Relaxed structures from a DFT study of Ta on In's site in InAl7N8 (Cm)

They can include metastable forms and reference structures, such as a clean host or a free molecule. Learned potentials proposed many of the starting structures, and made any amorphous part.

A periodic cell (Al28In3N32Ta), relaxed in DD-RSH-CAM:
64
Lattice="-5.0701 6.3149 5.4776 5.0701 6.3149 -5.4776 -5.1002 6.3149 -5.4806" pbc="T T T"
Al -0.06 11.092 -8.196
N -0.727 9.499 -7.449
Al -2.617 9.497 -7.302
Al -2.526 12.64 -7.285
Al -2.62 15.783 -7.301
N -0.603 12.639 -7.228
N 1.888 6.325 -5.464
In -0.004 9.48 -5.488
N 2.11 9.452 -5.463
In -5.105 12.636 -5.473
N -2.992 12.64 -5.457
Al -5.122 15.925 -5.456
Al -0.045 6.325 -5.449
N -3.149 9.493 -5.449
N -3.154 15.789 -5.447
N -0.687 7.789 -4.478
Al -2.556 7.933 -4.524
Al 2.533 7.862 -4.502
N -5.734 10.893 -4.488
Al -2.546 11.068 -4.523
N -0.66 11.165 -4.451
Al -2.546 14.211 -4.523
N -5.734 14.382 -4.489
N -5.766 17.458 -4.458
N -5.772 7.822 -4.449
Al -5.092 14.265 -2.75
N -3.205 4.734 -2.721
Al -0.037 4.78 -2.722
N 1.877 4.77 -2.702
Al -5.131 7.874 -2.715
N -3.206 7.916 -2.72
Al -0.038 7.872 -2.721
N 1.875 7.88 -2.7
Al -5.093 11.011 -2.749
N -3.178 11.045 -2.712
Al -0.006 11.016 -2.723
N -3.177 14.236 -2.712
N -0.731 6.326 -1.95
N -5.8 9.466 -1.965
Al -7.527 12.64 -1.91
N -0.696 12.635 -1.947
Al -2.509 3.174 -1.823
N -0.605 3.197 -1.832
Al -2.612 6.325 -1.829
Al -2.511 9.477 -1.824
N -0.604 9.457 -1.829
N -5.646 12.64 -1.85
Al -2.645 12.64 -1.824
Al -0.019 3.027 0.022
N -3.129 6.324 0.034
In -5.072 9.484 -0.008
N -2.957 9.512 0.015
N -8.055 12.639 -0.049
Al -5.09 6.325 0.073
Al -2.51 4.717 0.939
Al -2.51 7.93 0.938
N -5.73 7.799 1.03
Al -7.626 11.034 0.954
Al -2.533 11.104 0.973
N -5.757 11.176 0.999
N -3.155 4.757 2.758
Al -5.075 7.949 2.762
N -3.154 7.893 2.756
Ta -4.886 6.333 5.235

A periodic cell (Al28In3N32Ta, charge -1, net moment 1 μB), relaxed in DD-RSH-CAM:
64
Lattice="-5.0701 6.3149 5.4776 5.0701 6.3149 -5.4776 -5.1002 6.3149 -5.4806" pbc="T T T"
Al -0.049 11.082 -8.23
N -0.704 9.502 -7.459
Al -2.589 9.512 -7.33
Al -2.512 12.65 -7.284
Al -2.619 15.797 -7.289
N -0.593 12.637 -7.23
N -3.013 6.317 -5.455
Al -0.069 6.325 -5.464
N 1.872 6.327 -5.452
N -3.097 9.514 -5.464
In -0.008 9.48 -5.504
N 2.101 9.455 -5.466
In -5.087 12.582 -5.481
N -2.972 12.65 -5.455
N -3.147 15.793 -5.436
Al -5.111 15.86 -5.442
N -0.677 7.796 -4.475
Al -2.55 7.93 -4.532
Al 2.522 7.877 -4.503
N -5.729 10.849 -4.509
Al -2.536 11.07 -4.527
N -0.65 11.156 -4.459
Al -2.517 14.209 -4.489
N -5.707 14.334 -4.52
N -5.734 17.366 -4.494
N -5.785 7.856 -4.416
Al -0.032 4.811 -2.753
Al -5.128 11 -2.756
Al -5.117 14.248 -2.759
N -3.21 4.746 -2.714
N 1.897 4.797 -2.721
Al -5.125 7.888 -2.7
N -3.2 7.925 -2.719
Al -0.029 7.884 -2.723
N 1.882 7.892 -2.696
N -3.22 11.028 -2.732
Al -0.021 11.025 -2.731
N -3.202 14.235 -2.703
N -0.723 6.348 -1.954
N -0.642 3.289 -1.886
N -5.803 9.461 -1.928
N -0.825 12.51 -1.928
N -5.683 12.637 -1.853
Al -7.615 12.698 -1.854
Al -2.515 3.189 -1.833
Al -2.608 6.328 -1.832
Al -2.514 9.488 -1.833
N -0.592 9.461 -1.825
Al -2.695 12.615 -1.827
Al 0.018 2.948 -0.083
N -3.122 6.32 0.028
In -5.071 9.455 0.043
N -2.955 9.51 -0.009
Al -5.083 6.331 0.095
Al -2.499 4.713 0.942
Al -2.481 7.932 0.911
Al -2.498 11.09 0.948
Al -7.634 11.058 0.967
N -5.756 11.18 0.982
N -5.699 7.779 1.118
N -3.072 7.949 2.683
N -3.17 4.768 2.768
Al -5.006 7.925 2.945
Ta -4.97 6.473 5.214
